Relaxed surfaces of CaEr2S4 (Pnma)

Miller indices refer to the conventional cell with roughly a = 12.9 Å, b = 3.9 Å, c = 13.0 Å. A slab's termination, or an adsorbate's site, needn't be the most stable one. Unless it was free, the lattice is the bulk crystal's, which may come from another functional.

A (001) slab (4 Ca, 8 Er and 16 S atoms), relaxed in r2SCAN:
28
Lattice="3.862 0 0 0 12.8697 0 0 0 28.6284" pbc="T T F"
S 0.965 3.57 7.713
Er 2.896 2.031 8.531
S 0.965 0.157 9.117
S 2.896 6.77 9.551
Er 0.965 5.055 9.944
Ca 2.896 11.32 10.127
S 2.896 3.219 10.824
S 0.965 9.609 11.255
Er 2.896 7.759 11.977
Ca 0.965 1.765 12.298
S 2.896 12.556 12.576
S 0.965 6.018 12.657
Er 0.965 11 13.649
S 2.896 2.822 14.275
S 2.896 9.257 14.353
Er 0.965 4.565 14.979
S 0.965 12.453 15.971
S 2.896 6.121 16.052
Ca 0.965 8.2 16.331
Er 2.896 1.324 16.651
S 0.965 3.174 17.373
S 2.896 9.654 17.804
Ca 2.896 4.885 18.502
Er 0.965 11.49 18.684
S 2.896 0.335 19.077
S 0.965 6.591 19.512
Er 2.896 8.466 20.097
S 0.965 10.005 20.915

A (001) slab with H added as an adsorbate (8 Ca, 16 Er, 1 H and 32 S atoms), relaxed in r2SCAN with the first 28 atoms held:
57
Lattice="7.7239 0 0 0 12.8697 0 0 0 28.6284" pbc="T T F"
S 0.965 3.57 6.463
S 4.827 3.57 6.463
Er 2.896 2.031 7.281
Er 6.758 2.031 7.281
S 0.965 0.157 7.867
S 4.827 0.157 7.867
S 2.896 6.77 8.301
S 6.758 6.77 8.301
Er 0.965 5.055 8.694
Er 4.827 5.055 8.694
Ca 2.896 11.32 8.877
Ca 6.758 11.32 8.877
S 2.896 3.219 9.574
S 6.758 3.219 9.574
S 0.965 9.609 10.005
S 4.827 9.609 10.005
Er 2.896 7.759 10.727
Er 6.758 7.759 10.727
Ca 0.965 1.765 11.048
Ca 4.827 1.765 11.048
S 2.896 12.556 11.326
S 6.758 12.556 11.326
S 0.965 6.018 11.407
S 4.827 6.018 11.407
Er 0.965 11 12.399
Er 4.827 11 12.399
S 2.896 2.822 13.025
S 6.758 2.822 13.025
S 2.896 9.255 13.104
S 6.758 9.259 13.112
Er 0.952 4.579 13.73
Er 4.841 4.579 13.73
S 2.896 6.119 14.792
S 6.758 6.115 14.819
S 0.991 12.428 14.777
S 4.8 12.429 14.777
Ca 0.976 8.177 14.981
Ca 4.816 8.177 14.981
Er 2.895 1.408 15.267
Er 6.757 1.319 15.403
S 0.976 3.149 16.148
S 4.815 3.149 16.148
S 2.895 9.627 16.548
S 6.757 9.534 16.556
Ca 2.895 4.898 17.213
Ca 6.757 4.861 17.244
Er 0.877 11.334 17.379
Er 4.912 11.334 17.379
S 2.895 0.255 17.817
S 6.757 0.26 17.84
S 4.824 6.528 18.349
S 0.965 6.527 18.352
Er 2.895 8.408 18.835
H 2.897 0.978 18.948
Er 6.757 8.374 18.885
S 0.962 9.969 19.657
S 4.828 9.969 19.657

A (001) slab with H added as an adsorbate (8 Ca, 16 Er, 1 H and 32 S atoms, net moment 1 μB), relaxed in r2SCAN with the first 28 atoms held:
57
Lattice="7.7239 0 0 0 12.8697 0 0 0 28.6284" pbc="T T F"
S 0.965 3.57 6.463
S 4.827 3.57 6.463
Er 2.896 2.031 7.281
Er 6.758 2.031 7.281
S 0.965 0.157 7.867
S 4.827 0.157 7.867
S 2.896 6.77 8.301
S 6.758 6.77 8.301
Er 0.965 5.055 8.694
Er 4.827 5.055 8.694
Ca 2.896 11.32 8.877
Ca 6.758 11.32 8.877
S 2.896 3.219 9.574
S 6.758 3.219 9.574
S 0.965 9.609 10.005
S 4.827 9.609 10.005
Er 2.896 7.759 10.727
Er 6.758 7.759 10.727
Ca 0.965 1.765 11.048
Ca 4.827 1.765 11.048
S 2.896 12.556 11.326
S 6.758 12.556 11.326
S 0.965 6.018 11.407
S 4.827 6.018 11.407
Er 0.965 11 12.399
Er 4.827 11 12.399
S 2.896 2.822 13.025
S 6.758 2.822 13.025
S 2.896 9.258 13.091
S 6.758 9.259 13.102
Er 0.963 4.562 13.729
Er 4.829 4.562 13.729
S 0.97 12.437 14.743
S 4.826 12.439 14.74
S 2.896 6.121 14.79
S 6.758 6.121 14.795
Ca 0.956 8.198 15.071
Ca 4.836 8.198 15.069
Er 2.897 1.321 15.376
Er 6.761 1.304 15.427
S 0.962 3.176 16.122
S 4.831 3.175 16.122
S 2.896 9.629 16.495
S 6.76 9.673 16.566
Ca 2.895 4.889 17.24
Ca 6.756 4.89 17.243
Er 1.017 11.481 17.488
Er 4.786 11.484 17.474
S 6.763 0.303 17.849
S 2.9 0.414 17.828
S 0.975 6.612 18.245
S 4.812 6.611 18.25
Er 6.755 8.435 18.819
Er 2.892 8.53 18.84
H 2.956 10.859 18.792
S 0.914 9.982 19.744
S 4.867 9.991 19.746

A (311) slab (16 Ca, 32 Er and 64 S atoms), relaxed in r2SCAN:
112
Lattice="13.5805 0 0 -3.29 16.9947 0 0 0 27.4056" pbc="T T F"
S 11.031 4.763 7.68
Er 11.41 7.178 8.43
S -0.159 1.191 8.668
S -1.796 9.785 8.695
Er -0.543 3.769 9.135
Ca -1.899 12.655 9.096
S 9.141 14.28 9.104
S 6.735 6.659 9.287
S 8.038 10.312 9.345
S 9.732 1.862 9.434
Ca 8.618 4.495 9.352
S -1.016 15.29 9.417
Er 7.991 16.66 9.372
S 4.65 11.496 9.515
S 6.124 3.112 9.559
S -0.027 6.502 9.562
Er 5.679 9.072 9.632
S 5.684 15.24 9.61
Er 7.036 12.738 9.682
Ca 7.307 0.616 9.831
Er 2.19 0.878 9.91
Er 4.594 5.237 9.879
S 3.312 7.678 9.851
S 2.215 3.603 10.024
Ca 0.726 9.312 10.167
S 0.572 12.118 10.275
S 10.007 6.984 10.564
Er 10.14 9.695 10.866
Er 0.984 14.571 10.988
S 4.632 0.287 11.186
S 12.368 3.658 11.64
S 10.666 12.193 11.628
Ca 10.572 15.019 11.613
Er 12.293 6.355 11.937
Er 10.127 2.13 12.043
S 8.129 16.711 11.975
Ca 7.531 6.907 12.114
Er 4.33 11.525 12.131
S 8.544 4.263 12.222
S 5.675 9.125 12.224
S 1.153 0.744 12.27
S -1.205 9.001 12.35
S 6.858 12.743 12.28
Er 5.824 15.235 12.311
Ca 6.029 2.811 12.408
S 5.005 5.481 12.417
S 3.351 14.013 12.375
S 7.923 0.644 12.524
Er 3.429 7.664 12.538
Er 1.374 3.43 12.646
S 2.128 10.012 12.655
Ca -0.362 11.67 12.906
S 1.222 6.082 13.011
S -0.494 14.55 13.084
S 8.915 9.398 13.32
Er 3.415 0.113 13.642
Er 9.069 12.048 13.763
S 3.569 2.764 14.085
S 9.688 14.606 14.322
S 11.262 6.079 14.395
Ca 12.846 0.491 14.499
S 10.356 2.149 14.75
Er 11.109 8.731 14.76
Er 9.055 4.497 14.867
S 4.561 11.517 14.882
S 7.479 6.68 14.989
Ca 6.455 9.35 14.997
S 5.843 15.142 15.03
S 0.109 3.16 15.056
S 11.331 11.417 15.135
Er 3.37 13.921 15.094
S 2.336 16.413 15.126
S 6.809 3.036 15.181
S 3.94 7.898 15.184
Er 8.153 0.636 15.275
Ca 4.953 5.254 15.292
Er 2.357 10.031 15.362
S 1.065 12.445 15.43
Er 0.191 5.806 15.469
S 0.116 8.504 15.765
Ca -1.378 14.137 15.793
S -1.472 16.963 15.777
S 7.852 11.874 16.219
Er 8.21 14.585 16.418
Er 2.344 2.467 16.539
S 2.477 5.177 16.841
S 11.911 0.043 17.13
Ca 11.758 2.849 17.238
S 10.269 8.559 17.382
Er 7.89 6.924 17.526
Er 10.294 11.283 17.496
S 9.172 4.483 17.554
Ca 5.177 11.545 17.575
Er 2.158 16.418 17.724
Er 6.804 3.089 17.774
S -1.07 5.66 17.843
S 6.36 9.049 17.846
S 3.51 13.915 17.796
S 7.834 0.665 17.89
S 2.752 10.299 17.971
Er 1.202 12.495 18.034
S 10.209 13.865 17.988
S 4.445 1.849 18.06
S 5.749 5.502 18.119
Ca 3.866 7.666 18.054
Er -0.554 8.392 18.27
S 0.052 14.876 18.302
Ca -2.488 16.501 18.309
S 0.699 2.376 18.711
S -0.938 10.971 18.737
Er 1.074 4.983 18.976
S 1.452 7.398 19.725

A (312) slab (16 Ca, 32 Er and 64 S atoms), relaxed in r2SCAN:
112
Lattice="15.1364 0 0 -5.9037 16.2723 0 0 0 25.6265" pbc="T T F"
S -0.251 13.669 7.573
S -1.708 4.891 7.758
Ca 3.578 8.756 8.355
S 4.936 2.308 8.473
S 5.22 6.477 8.459
S 1.622 10.471 8.467
Er -0.281 16.047 8.473
S 8.723 2.36 8.634
S 8.814 5.996 8.62
S 5.835 10.356 8.606
Er 6.837 4.209 8.719
Er -1.855 7.279 8.681
Er 7.388 8.172 8.867
Ca 10.254 0.114 9.02
Ca 10.933 4.148 9
S 6.316 14.298 9.028
S 1.053 1.67 9.104
S -2.021 9.859 9.073
S 9.394 9.865 9.057
S 12.445 1.744 9.2
Er 8.013 12.093 9.224
S 9.921 13.911 9.152
Ca -2.392 12.709 9.278
Er 8.388 16.076 9.336
Er 1.524 12.829 9.373
Er 0.102 4.086 9.538
S 1.655 15.504 10.07
S 0.142 6.819 10.156
S -2.125 15.45 10.184
Er 3.311 1.839 10.562
S 11.628 6.739 10.565
Ca 0.331 9.628 10.789
S 2.647 4.407 10.951
Er 11.295 9.435 10.966
Er 4.713 6.25 11.132
S 3.195 8.488 11.082
Er 5.225 10.302 11.24
S -0.249 12.452 11.196
S 3.753 12.548 11.237
S 6.699 4.428 11.286
Ca 8.083 1.92 11.405
S 6.796 8.055 11.373
Ca 8.995 6.194 11.588
S 7.414 11.874 11.747
Er 5.964 14.142 11.733
S 10.302 0.057 11.76
Er 12.299 1.861 11.845
S 10.386 3.726 11.806
S -3.794 11.962 11.808
S -0.916 3.762 11.913
S 8.023 15.947 11.912
Ca -4.362 14.739 11.969
Er -0.211 15.024 12.073
Er -1.457 6.397 12.334
S 5.396 1.384 12.491
S 1.821 1.188 12.838
S -1.821 8.989 12.788
S 9.741 8.793 13.135
Er 1.457 3.78 13.293
Er 9.444 11.426 13.554
S 0.916 6.415 13.714
S 1.21 10.502 13.714
Ca -1.542 11.71 13.658
S 4.75 6.451 13.82
Er 2.837 8.316 13.781
S -2.109 14.487 13.818
S 4.835 10.119 13.867
Er 3.269 12.307 13.893
S 1.819 14.575 13.879
Ca 6.142 3.983 14.038
Ca 7.053 8.257 14.221
S 8.34 2.121 14.253
S 8.438 5.749 14.341
S 5.48 13.901 14.39
S 9.481 13.998 14.431
Er 4.008 16.147 14.387
S 11.941 1.689 14.545
Er 10.423 3.927 14.494
Er 3.842 0.741 14.661
S 12.49 5.77 14.676
Ca 14.805 0.549 14.837
S 3.508 3.438 15.062
Er 11.825 8.338 15.065
S -3.778 10.999 15.442
S -0.142 3.357 15.47
S 7.578 10.945 15.557
Er -0.102 6.091 16.088
Er 0.844 10.373 16.29
Er 7.708 13.62 16.253
Ca -3.512 13.74 16.348
S 2.691 8.433 16.427
Er 1.219 14.357 16.402
S -1.053 8.507 16.522
S -0.689 12.538 16.474
S 2.021 0.318 16.553
S 5.743 0.312 16.57
Ca 4.203 6.029 16.626
Ca 4.883 10.063 16.607
S 2.917 12.151 16.599
Er 7.748 2.005 16.759
Er 1.855 2.898 16.945
Er 8.299 5.968 16.908
S 6.322 4.181 17.007
S 6.413 7.817 16.993
S 3.397 16.093 17.021
S 9.917 3.7 17.167
S 10.2 7.869 17.153
Er 9.514 10.402 17.154
S 7.61 15.978 17.159
Ca 11.558 1.421 17.272
S 1.708 5.285 17.869
S 9.483 12.781 18.053

A (310) slab (16 Ca, 32 Er and 64 S atoms), relaxed in r2SCAN:
112
Lattice="13.0207 0 0 0 17.3102 0 0 0 27.628" pbc="T T F"
S 9.692 5.193 7.722
S 11.383 1.188 8.295
Er 10.648 7.484 8.283
S 11.379 10.052 8.338
Ca 11.993 12.871 8.641
S 0.375 15.257 8.703
Er 11.71 3.75 8.77
S 12.903 6.564 8.966
Er 0.828 0.512 9.145
S 1.274 3.103 9.13
S 9.874 14.827 9.061
S 1.513 11.913 9.295
Ca 0.847 9.263 9.393
Er 9.243 0.094 9.471
S 8.02 11.172 9.697
S 8.081 2.471 9.778
Ca 7.626 5.272 9.798
Er 2.548 14.285 9.811
S 3.322 16.91 9.919
S 6.207 7.806 10.024
Er 7.707 13.771 10.125
S 6.891 16.348 10.252
Er 5.617 10.338 10.442
S 5.001 13.011 10.459
Ca 5.473 1.58 10.627
S 5.034 4.375 10.601
S 9.694 7.56 10.654
Er 10.266 10.223 10.812
Er 4.074 6.701 11.132
S 3.147 9.298 11.18
S 11.467 3.893 11.35
Ca 11.908 15.356 11.254
S 11.433 12.566 11.353
Er 12.082 6.517 11.556
S 0.291 0.554 11.682
Er 1.12 3.161 11.775
S 12.628 9.165 11.854
S 9.946 0.113 11.988
S 1.618 5.779 12.127
Ca 1.046 11.63 12.086
Er 9.117 2.701 12.206
S 1.551 14.43 12.18
Er 2.656 16.868 12.537
S 8.079 5.11 12.63
Ca 7.587 7.886 12.628
S 8.011 13.728 12.71
S 3.412 2.104 12.803
Er 7.565 16.405 12.84
S 6.15 10.416 12.963
S 6.845 1.637 13.193
Er 5.349 13.019 13.179
Ca 5.458 4.124 13.407
S 5.001 6.975 13.521
S 9.568 10.153 13.467
S 4.97 15.649 13.46
Er 3.815 9.365 13.842
Er 10.325 12.729 13.786
S 11.511 15.118 14.107
Ca 11.969 0.66 14.221
S 11.48 6.445 14.168
S 3.058 11.94 14.161
S 0.335 3.147 14.435
Er 11.86 9.075 14.449
S 12.661 11.677 14.665
S 9.922 2.68 14.825
Er 1.054 5.689 14.789
S 1.501 8.366 14.919
Ca 1.076 14.207 15
S 1.569 16.984 14.998
Er 9.167 5.225 15.091
Er 2.607 2.083 15.422
S 8.062 7.664 15.448
Ca 7.556 10.463 15.542
S 8.128 16.314 15.501
S 3.435 4.671 15.64
S 6.118 12.929 15.774
Er 7.631 1.623 15.853
S 6.802 4.23 15.946
Er 5.572 15.576 16.072
S 4.957 0.89 16.278
S 4.922 9.528 16.275
Ca 5.398 6.738 16.374
S 9.657 12.796 16.448
Er 10.584 15.392 16.496
Er 3.756 11.87 16.816
S 11.544 0.408 17.027
Ca 11.984 3.204 17.001
S 3.184 14.534 16.974
S 11.512 9.082 17.169
Er 12.127 11.755 17.186
S 0.381 5.745 17.376
Er 1.197 8.322 17.503
S 12.717 14.288 17.604
S 9.832 5.183 17.709
Er 9.059 7.809 17.817
Ca 1.115 16.821 17.83
S 1.571 2.313 17.85
S 1.51 10.922 17.931
Er 2.733 4.69 18.157
Ca 7.357 12.831 18.235
S 8.024 10.181 18.333
S 7.785 1.681 18.498
Er 7.338 4.271 18.483
S 3.364 7.267 18.567
S 6.393 15.53 18.662
Er 5.2 1.033 18.858
S 6.886 6.837 18.925
Ca 5.483 9.222 18.987
S 4.873 3.596 19.333
S 4.868 12.042 19.29
Er 4.137 14.609 19.345
S 3.181 16.9 19.906

A (100) slab (4 Ca, 8 Er and 16 S atoms), relaxed in r2SCAN:
28
Lattice="3.8592 0 0 0 13.0207 0 0 0 29.0052" pbc="T T F"
S 0.965 10.09 8.208
S 0.965 5.314 8.466
Er 2.894 11.226 9.477
Er 2.894 4.299 9.85
Ca 0.965 7.764 9.829
S 0.965 12.557 11.022
S 2.894 9.395 11.254
S 0.965 3.121 11.499
S 2.894 6.275 11.468
Ca 2.894 1.074 12.583
Er 0.965 10.449 12.814
Er 0.965 5.369 13.117
S 0.965 8.036 14.104
S 2.894 11.53 14.27
S 0.965 1.49 14.735
S 2.894 4.985 14.902
Er 2.894 7.652 15.889
Er 2.894 2.572 16.191
Ca 0.965 11.946 16.422
S 0.965 6.745 17.537
S 2.894 9.9 17.506
S 0.965 3.626 17.751
S 2.894 0.464 17.984
Ca 2.894 5.257 19.177
Er 0.965 8.721 19.155
Er 0.965 1.794 19.529
S 2.894 7.707 20.539
S 2.894 2.93 20.797

A (101) slab (16 Ca, 32 Er and 64 S atoms), relaxed in r2SCAN with the first 62 atoms held:
112
Lattice="7.7184 0 0 0 18.3068 0 0 0 33.5855" pbc="T T F"
Er 0.965 13.578 11.832
Er 4.824 13.578 11.832
S 0.965 5.423 12.188
S 4.824 5.423 12.188
Er 2.894 17.867 12.193
Er 6.754 17.867 12.193
S 2.894 15.179 12.797
S 6.754 15.179 12.797
S 2.894 9.022 13.165
S 6.754 9.022 13.165
Er 0.965 2.892 13.347
Er 4.824 2.892 13.347
Er 2.894 6.369 13.8
Er 6.754 6.369 13.8
S 0.965 0.239 13.982
S 4.824 0.239 13.982
S 0.965 12.389 14.35
S 4.824 12.389 14.35
S 2.894 3.838 14.959
S 6.754 3.838 14.959
Er 0.965 9.7 14.954
Er 4.824 9.7 14.954
Er 2.894 13.99 15.315
Er 6.754 13.99 15.315
S 0.965 7.064 15.56
S 4.824 7.064 15.56
S 0.965 15.741 16.03
S 4.824 15.741 16.03
Ca 2.894 17.897 16.194
Ca 6.754 17.897 16.194
S 2.894 9.973 16.793
S 6.754 9.973 16.793
S 0.965 1.367 17.346
S 4.824 1.367 17.346
Er 2.894 3.202 17.641
Er 6.754 3.202 17.641
Ca 2.894 7.202 17.717
Ca 6.754 7.202 17.717
S 2.894 13.324 17.96
S 6.754 13.324 17.96
S 0.965 4.983 18.34
S 4.824 4.983 18.34
Ca 0.965 11.105 18.583
Ca 4.824 11.105 18.583
Er 0.965 15.105 18.659
Er 4.824 15.105 18.659
S 2.894 16.94 18.954
S 6.754 16.94 18.954
S 0.965 8.334 19.507
S 4.824 8.334 19.507
Ca 0.965 0.41 20.106
Ca 4.824 0.41 20.106
S 2.894 2.566 20.27
S 6.754 2.566 20.27
S 2.894 11.243 20.74
S 6.754 11.243 20.74
Er 0.965 4.317 20.985
Er 4.824 4.317 20.985
Er 2.894 8.606 21.346
Er 6.754 8.606 21.346
S 0.965 14.469 21.341
S 4.824 14.469 21.341
S 6.754 0.692 7.747
S 0.965 10.649 8.109
S 4.824 10.649 8.109
Er 2.894 12.212 8.605
Er 6.754 12.216 8.613
Ca 6.754 16.562 8.721
S 2.894 4.15 8.787
S 6.754 4.285 8.802
S 0.933 14.239 9.009
S 4.856 14.239 9.009
Ca 2.894 16.067 9.146
Ca 0.792 2.131 9.294
Ca 4.996 2.131 9.294
Er 0.978 5.899 9.57
Er 4.81 5.899 9.57
S 2.894 7.729 9.746
S 6.754 7.724 9.77
S 1.01 17.585 10.358
S 4.779 17.585 10.358
Ca 0.96 9.498 10.769
Ca 4.829 9.498 10.769
S 2.894 11.818 11.163
S 6.754 11.811 11.169
S 2.894 2.168 11.597
S 6.754 2.166 11.601
S 2.894 5.866 22.124
S 6.754 5.921 22.125
S 2.894 17.936 22.251
S 6.754 18.071 22.419
Er 0.957 12.035 22.523
Er 4.832 12.035 22.523
Er 2.894 15.214 23.201
Er 6.754 15.312 23.174
S 0.873 2.884 23.291
S 4.916 2.884 23.291
S 0.959 9.085 23.256
S 4.83 9.085 23.256
Er 1.121 0.222 24.031
Er 4.667 0.222 24.031
S 2.894 12.734 24.107
S 6.754 12.786 24.094
Er 6.754 4.444 24.302
Ca 2.894 7.429 24.54
Er 2.894 3.855 24.691
Ca 6.754 7.766 24.812
S 0.974 16.115 24.806
S 4.815 16.115 24.806
S 0.961 5.788 25.53
S 4.828 5.788 25.53
S 2.894 1.426 25.678
